Relaxed crystal structures

MgSiO3 (Fmmm), relaxed in r2SCAN:
{"group": "Fmmm", "cell": {"a": 11.459, "b": 9.638, "c": 5.743}, "sites": [["Mg", "8f", 0.25, 0.25, 0.25], ["Si", "8g", 0.1025, 0, 0], ["O", "8i", 0, 0, 0.2067], ["O", "16o", 0.1813, 0.138, 0]]}

MgSiO3 (Fddd), relaxed in r2SCAN:
{"group": "Fddd", "origin": 2, "cell": {"a": 5.784, "b": 8.055, "c": 16.07}, "sites": [["Mg", "16g", 0.125, 0.125, 0.8881], ["Si", "16g", 0.125, 0.125, 0.7113], ["O", "16e", 0.8254, 0.125, 0.125], ["O", "32h", 0.6481, 0.3494, 0.0366]]}

MgSiO3 (Fddd), relaxed in SCAN:
{"group": "Fddd", "origin": 2, "cell": {"a": 5.765, "b": 8.035, "c": 16.037}, "sites": [["Mg", "16g", 0.125, 0.125, 0.888], ["Si", "16g", 0.125, 0.125, 0.7113], ["O", "16e", 0.8262, 0.125, 0.125], ["O", "32h", 0.6482, 0.3497, 0.0368]]}

MgSiO3 (Pbcn), relaxed in SCAN:
{"group": "Pbcn", "cell": {"a": 9.239, "b": 8.681, "c": 5.297}, "sites": [["Mg", "4c", 0, 0.0957, 0.25], ["Mg", "4c", 0, 0.737, 0.25], ["Si", "8d", 0.208, 0.4085, 0.0648], ["O", "8d", 0.1178, 0.0939, 0.5776], ["O", "8d", 0.1233, 0.2494, 0.0695], ["O", "8d", 0.1501, 0.4736, 0.7867]]}
